Relaxed structures: amorphous Si95Al5 oxynitride with 6% N

A learned potential made each cell by melting and quenching, and set its density. DFT then relaxed only the atoms.

A cell of the glass (AlN3O49Si26), relaxed in r2SCAN:
79
Lattice="10.4649 0 0 0 10.4649 0 0 0 10.4649" pbc="T T T"
Si 1.481 7.593 0.037
O 8.96 2.073 0.065
O 2.947 4.543 0.515
O 0.71 8.934 0.502
O 8.469 5.763 0.82
Si 10.33 2.335 0.884
O 0.514 0.897 1.199
O 2.46 6.993 1.198
O 6.539 1.171 1.436
Si 6.635 10.004 1.441
Si 2.38 5.462 1.743
O 0.798 5.252 1.991
O 5.549 8.905 2.089
O 9.934 3.047 2.236
O 7.103 3.86 2.209
Si 7.828 5.353 2.267
Si 6.817 2.285 2.619
O 6.924 6.633 2.746
N 7.801 9.467 2.661
Si 10.389 4.376 3.015
Si 6.641 8.205 3.131
O 3.068 5.049 3.173
O 5.424 2.209 3.405
O 9.039 5.191 3.36
O 7.998 1.601 3.527
Si 8.468 0.067 3.838
O 10.088 10.446 3.955
O 0.904 3.905 4.19
Si 2.491 4.147 4.437
O 3.267 2.75 4.6
O 6.32 8.305 4.732
O 2.17 10.195 4.721
Si 4.725 2.079 4.843
Si 0.67 0.007 5.163
O 8.007 10.102 5.355
O 4.642 0.62 5.493
O 5.665 2.937 5.834
O 2.569 4.848 5.884
Si 7.221 8.846 6.004
Al 3.341 10.086 5.994
O 0.541 1.367 6.157
O 5.721 5.631 6.298
O 7.899 4.111 6.574
O 8.078 7.548 6.595
O 0.485 9.518 6.559
Si 6.296 4.122 6.653
O 10.453 4.747 6.668
O 3.539 8.609 6.849
Si 1.489 5.199 7.039
O 1.552 6.802 7.157
Si 0.811 0.391 7.457
Si 9.204 4.191 7.513
O 2.528 0.523 7.602
N 6.692 9.178 7.646
Si 2.849 7.531 7.793
Si 5.345 5.797 7.901
O 9.496 2.691 8.01
Si 7.523 7.733 8.142
O 5.689 4.211 8.199
O 3.893 6.349 8.193
O 1.882 4.507 8.447
O 7.61 1.001 8.609
O 6.428 6.683 8.685
O 4.922 0.52 8.809
O 8.975 5.111 8.82
Si 6.437 10.36 8.839
N 0.059 0.479 8.985
Si 3.387 0.943 9.003
Si 9.078 1.523 9.016
O 2.345 8.088 9.227
O 3.256 2.514 9.293
O 8.657 7.664 9.3
Si 2.261 3.7 9.775
Si 9.22 6.257 9.929
O 0.346 6.494 10.129
O 2.554 0.18 10.153
O 6.69 9.674 10.307
O 0.881 3.141 10.398
Si 0.963 10.427 10.434

A cell of the glass (AlN3O49Si26), relaxed in r2SCAN:
79
Lattice="10.4649 0 0 0 10.4649 0 0 0 10.4649" pbc="T T T"
Si 0.405 9.989 0.349
O 9.793 8.737 0.397
O 9.777 6.008 0.494
O 1.744 9.382 0.991
O 10.316 0.816 1.139
O 9.882 3.414 1.074
O 7.705 7.466 1.106
Si 9.438 7.402 1.212
Si 4.829 5.913 1.357
O 5.387 4.374 1.488
Si 5.558 0.145 1.557
O 3.27 5.886 1.81
O 4.173 9.868 1.76
O 5.834 1.683 2.037
Si 10.272 2.173 2.016
O 6.63 9.582 2.234
O 3.533 2.667 2.404
O 5.54 6.949 2.439
Si 2.683 9.561 2.377
Si 5.066 3.085 2.471
Si 6.743 8.003 2.451
O 9.942 7.506 2.735
O 1.097 2.685 2.793
O 2.752 8.07 3.118
O 9.19 1.896 3.214
Si 2.426 1.898 3.343
Si 2.79 6.461 3.274
N 2.221 0.292 3.351
O 1.282 5.956 3.699
O 7.476 7.835 3.838
O 5.408 3.633 3.972
Si 10.423 6.781 4.147
O 3.824 5.817 4.383
O 9.06 6.053 4.704
Si 9.529 2.007 4.774
O 2.675 2.476 4.879
Si 5.024 4.869 4.962
Si 7.625 6.757 5.03
O 6.394 5.744 5.122
O 0.378 1.279 5.42
O 0.383 7.692 5.442
O 9.628 3.503 5.51
O 8.167 1.656 5.674
Si 1.76 1.904 6.078
O 7.599 7.712 6.344
O 4.638 4.315 6.439
Si 8.667 2.869 6.68
N 2.512 0.645 6.99
Si 0.64 7.384 7.03
O 1.482 3.185 7.078
O 7.667 3.969 7.249
O 1.194 5.881 7.219
O 8.924 9.87 7.282
Si 8.386 8.364 7.56
O 1.643 8.507 7.624
O 9.496 2.074 7.849
O 5.526 0.141 7.874
O 9.702 7.49 7.887
Si 3.957 0.742 7.991
Si 4.402 3.897 7.986
Si 1.526 4.497 8.014
O 4.236 2.304 8.205
Si 1.829 10.026 8.176
Si 9.388 0.55 8.378
O 3.062 4.615 8.558
Si 7.25 4.634 8.665
O 7.421 6.228 8.708
O 7.19 8.695 8.84
O 5.699 4.262 8.884
N 0.413 0.006 9.114
O 3.216 10.203 9.081
Si 6.606 10.318 9.058
O 0.46 4.376 9.245
O 8.003 0.636 9.262
O 8.281 4.107 9.783
Al 6.753 7.229 9.91
Si 9.753 4.476 10.358
O 5.239 6.64 10.438
O 5.835 10.463 10.427

A cell of the glass (AlN3O49Si26), relaxed in r2SCAN:
79
Lattice="10.4649 0 0 0 10.4649 0 0 0 10.4649" pbc="T T T"
O 0.727 2.675 0.179
Si 1.647 1.329 0.403
Si 4.461 2.442 0.379
O 4.497 4.008 0.771
O 3.23 9.072 0.766
O 3.1 1.787 0.89
Si 7.547 8.811 0.936
Si 7.252 1.357 1.045
O 5.656 1.595 1.025
O 8.901 7.923 0.994
Si 3.634 5.324 1.146
O 6.409 7.783 1.481
O 1.264 0.253 1.556
O 0.951 8.158 1.557
O 7.553 10.306 1.665
O 7.897 2.671 1.775
Si 2.048 9.305 1.838
O 2.25 4.86 1.863
Si 10.026 7.547 2.065
O 4.52 6.127 2.226
O 7.001 5.265 2.446
O 10.378 5.996 2.353
Si 6.022 6.581 2.529
Si 7.485 3.769 2.929
Si 1.289 5.427 3.034
O 9.444 8.182 3.44
O 2.526 9.096 3.398
O 6.296 3.018 3.736
O 2.169 6.539 3.825
O 8.712 3.998 3.938
O 5.924 7.287 3.974
O 0.832 4.341 4.134
O 0.037 10.448 4.243
Si 2.363 7.956 4.569
Si 9.945 9.009 4.713
Si 9.97 3.854 4.935
O 2.2 1.298 4.991
O 4.776 1.527 5.214
Si 6.205 2.262 5.16
Si 0.653 1.013 5.322
O 7.219 0.977 5.258
O 10.198 2.309 5.304
N 0.839 8.195 5.439
Si 5.41 7.561 5.477
N 3.69 7.942 5.713
O 8.709 9.267 5.718
O 6.141 8.945 5.946
Si 3.429 1.314 6.039
Si 7.331 10.039 6.096
O 6.404 3.45 6.262
O 9.703 4.642 6.302
O 5.859 6.219 6.279
O 0.628 0.265 6.789
O 3.445 10.404 6.907
O 3.244 2.623 6.956
Si 6.208 4.853 7.104
Si 0.605 7.724 7.053
Si 3.394 8.813 7.217
O 7.326 0.08 7.626
Si 9.281 5.381 7.71
N 9.832 6.956 7.667
O 1.908 8.295 7.833
O 7.635 5.139 7.861
O 4.82 4.593 7.961
O 0.18 2.328 8.158
Si 0.397 0.74 8.319
Si 3.7 3.441 8.264
O 4.302 8.434 8.491
O 2.261 3.945 8.895
O 9.625 10.327 8.88
O 10.076 4.643 8.978
Si 8.017 10.44 9.061
O 4.457 2.375 9.229
Si 0.698 3.473 9.191
O 1.613 0.567 9.399
O 7.367 9.163 9.828
O 7.772 1.301 9.97
Al 3.612 7.959 9.992
O 3.42 6.313 10.36

A cell of the glass (Al2N4O49Si26), relaxed in r2SCAN:
81
Lattice="10.5281 0 0 0 10.5281 0 0 0 10.5281" pbc="T T T"
Si 7.218 1.967 0.139
O 0.722 6.313 0.225
Si 6.266 4.093 0.409
O 5.985 0.981 0.507
O 6.743 5.623 0.54
O 9.402 9.515 0.457
O 0.328 1.232 0.64
Si 0.62 2.837 0.641
O 4.644 4.037 0.592
Si 8.019 8.693 0.597
O 2.148 3.14 1.14
Si 2.67 9.642 1.082
O 4.27 9.67 1.054
O 2.246 8.109 1.246
O 8.464 7.369 1.385
N 7.338 3.086 1.45
O 6.903 9.384 1.526
Si 3.387 4.101 1.616
Si 1.61 6.699 1.629
Si 5.62 10.358 1.575
O 10.059 3.422 1.697
O 2.777 5.598 1.657
Si 7.455 6.225 1.871
O 2.092 10.512 2.349
Si 8.636 3.563 2.552
O 8.378 5.18 2.658
O 6.258 6.743 2.846
O 4.039 3.745 3.049
O 0.804 6.797 2.99
O 5.321 0.288 3.086
O 10.34 9.467 3.271
Si 1.023 10.46 3.613
Al 0.308 8.027 4.111
N 8.699 3.027 4.204
O 0.674 1.282 4.38
Si 6.246 6.395 4.432
Si 4.811 3.722 4.474
N 6.266 4.677 4.639
Si 5.246 0.615 4.66
O 5.262 2.215 4.822
O 1.725 9.295 4.768
O 7.474 7.214 5.101
O 4.916 6.943 5.169
Si 7.775 4.014 5.285
O 3.883 0.044 5.368
Al 9.938 2.091 5.381
O 6.519 10.509 5.39
O 3.649 4.171 5.523
O 10.086 7.505 5.549
O 8.834 5.179 5.714
Si 8.758 6.748 5.996
Si 2.782 9.599 6.021
O 8.884 0.961 6.174
Si 7.505 0.353 6.641
O 3.364 8.24 6.647
Si 4.572 7.18 6.736
O 0.064 3.061 6.812
O 7.366 3.457 6.768
Si 3.714 4.287 7.134
O 2.022 10.203 7.335
O 7.784 9.505 7.427
O 4.006 5.855 7.478
O 8.391 7.019 7.579
O 5.805 7.729 7.623
O 6.589 1.235 7.686
O 4.88 3.328 7.658
Si 6.396 2.829 7.904
O 2.36 3.84 7.873
Si 0.75 3.783 8.049
Si 7.312 8.137 8.083
O 0.404 5.468 8.195
O 1.036 8.07 8.697
Si 1.37 9.722 8.733
O 10.503 10.508 8.863
Si 0.693 6.626 9.21
N 6.705 3.173 9.551
O 0.438 3.299 9.595
O 7.392 8.293 9.688
O 8.481 1.203 10.059
O 2.224 10.022 10.072
Si 9.825 0.369 10.278

A cell of the glass (AlN3O49Si26), relaxed in r2SCAN:
79
Lattice="10.4649 0 0 0 10.4649 0 0 0 10.4649" pbc="T T T"
Si 8.16 6.881 0.097
Si 10.276 9.003 0.081
O 9.152 10.193 0.072
N 7.795 5.213 0.514
O 8.684 2.473 0.63
O 1.679 6.035 0.738
Si 8.658 0.906 1.117
Si 6.705 9.28 1.091
O 3.327 9.64 1.144
O 7.775 8.041 1.191
Si 4.131 8.21 1.342
O 7.191 0.302 1.518
O 0.425 9.056 1.598
O 3.89 1.837 1.834
O 5.92 3.653 1.937
O 3.443 4.451 2.035
Si 7.046 4.839 2.043
O 5.514 8.714 2.032
Si 2.487 5.763 2.123
Si 3.271 0.386 2.242
O 3.354 7.144 2.295
O 9.642 0.793 2.403
Si 4.438 3.245 2.486
O 1.738 0.54 2.756
O 8.424 4.425 2.779
Si 0.331 10.186 2.778
O 6.386 5.988 3.027
O 1.541 5.492 3.437
O 4.119 10.336 3.528
O 4.512 3.041 4.124
O 0.006 9.53 4.241
Si 8.529 4.118 4.346
O 7.745 2.727 4.45
Si 6.657 6.363 4.615
O 2.06 3.18 4.732
O 10.086 4.044 4.674
Si 1.151 4.518 4.7
O 7.504 0.156 4.798
O 7.249 7.819 4.867
Si 3.657 9.982 5.014
O 2.331 9.1 5.103
O 7.711 5.252 5.173
Si 3.472 2.632 5.316
Si 7.616 1.572 5.53
O 5.247 6.319 5.496
O 4.801 8.904 5.612
Si 0.796 9.152 5.612
Al 6.769 9.286 5.582
N 3.51 0.965 5.831
O 1.336 5.24 6.124
O 0.499 7.711 6.309
Si 4.521 7.42 6.434
O 6.312 1.749 6.497
O 8.849 1.829 6.583
O 2.998 7.092 6.741
O 0.568 10.244 6.782
O 3.632 3.064 6.92
Si 1.478 6.583 6.979
O 6.722 9.736 7.258
Si 3.559 1.496 7.479
Si 6.314 0.727 7.795
O 5.154 7.7 7.87
Si 8.785 2.012 8.19
Si 0.833 0.305 8.297
O 2.262 1.064 8.333
O 4.802 0.934 8.355
O 1.201 6.272 8.549
O 10.196 1.411 8.71
O 8.572 3.53 8.734
O 7.486 1.229 8.794
O 7.116 7.083 9.325
Si 5.72 7.904 9.346
O 0.826 9.515 9.355
Si 0.543 6.056 10.036
O 6.142 9.35 10.006
O 10.278 4.618 10.232
N 9.82 7.318 10.25
Si 8.802 3.93 10.303
O 4.521 7.459 10.397

A cell of the glass (AlN3O49Si26), relaxed in r2SCAN:
79
Lattice="10.4649 0 0 0 10.4649 0 0 0 10.4649" pbc="T T T"
Si 1.688 2.723 0.189
Al 5.596 6.477 0.228
O 10.362 9.74 0.23
O 8.204 3.918 0.43
O 5.54 4.422 0.448
O 0.384 3.676 0.517
O 6.487 2.023 0.62
O 1.612 1.182 0.766
Si 9.583 4.681 0.802
Si 1.374 10.008 0.811
O 2.984 3.494 0.855
O 7.998 9.36 1.196
O 5.936 7.756 1.349
Si 4.351 3.915 1.604
O 5.725 0.005 1.999
Si 6.603 9.069 1.97
Si 6.105 1.574 2.122
O 1.575 9.346 2.278
O 4.887 2.631 2.448
O 9.538 5.071 2.389
O 4.288 5.246 2.534
O 0.219 7.226 3.13
O 7.306 1.856 3.2
Si 1.523 8.17 3.384
O 2.894 7.254 3.545
O 6.932 8.819 3.524
Si 9.588 6.137 3.63
Si 4.078 6.168 3.895
O 8.072 6.621 3.974
O 5.463 6.867 4.43
Si 6.933 7.608 4.572
O 1.232 9.019 4.721
Si 7.594 1.522 4.768
O 6.614 0.303 5.093
O 9.167 1.152 5.086
O 3.665 5.096 5.051
O 10.028 5.648 5.102
O 7.039 2.666 5.783
O 10.244 3.325 5.828
N 7.264 8.361 6.186
Si 1.032 8.604 6.249
Si 10.068 1.816 6.301
Si 9.797 4.752 6.429
O 1.448 7.058 6.389
O 4.758 9.659 6.417
Si 6.363 9.848 6.375
Si 3.901 4.481 6.538
O 3.199 3.026 6.694
O 9.963 8.904 6.713
O 1.106 1.386 6.768
O 5.491 4.445 6.901
O 8.252 4.543 6.916
Si 6.91 3.667 7.058
O 2.098 9.422 7.099
Si 8.614 8.234 7.339
Si 3.6 9.751 7.542
O 9.131 1.676 7.604
Si 2.372 1.984 7.634
O 0.448 5.051 7.601
O 3.134 5.43 7.596
O 6.911 0.19 7.684
Si 1.671 6.117 7.684
O 8.886 6.663 7.717
O 3.438 0.821 8.046
Si 7.795 1.336 8.44
N 6.938 2.86 8.63
O 4.028 8.599 8.587
O 1.874 2.657 9.036
O 1.739 7.072 8.991
N 8.466 8.523 9.09
Si 8.452 6.782 9.328
O 6.97 6.226 9.642
Si 3.031 7.853 9.649
O 8.348 0.697 9.8
Si 6.814 3.383 10.293
O 9.527 6.038 10.327
Si 8.797 9.688 10.299
O 3.927 6.744 10.367
O 2.437 9.157 10.412
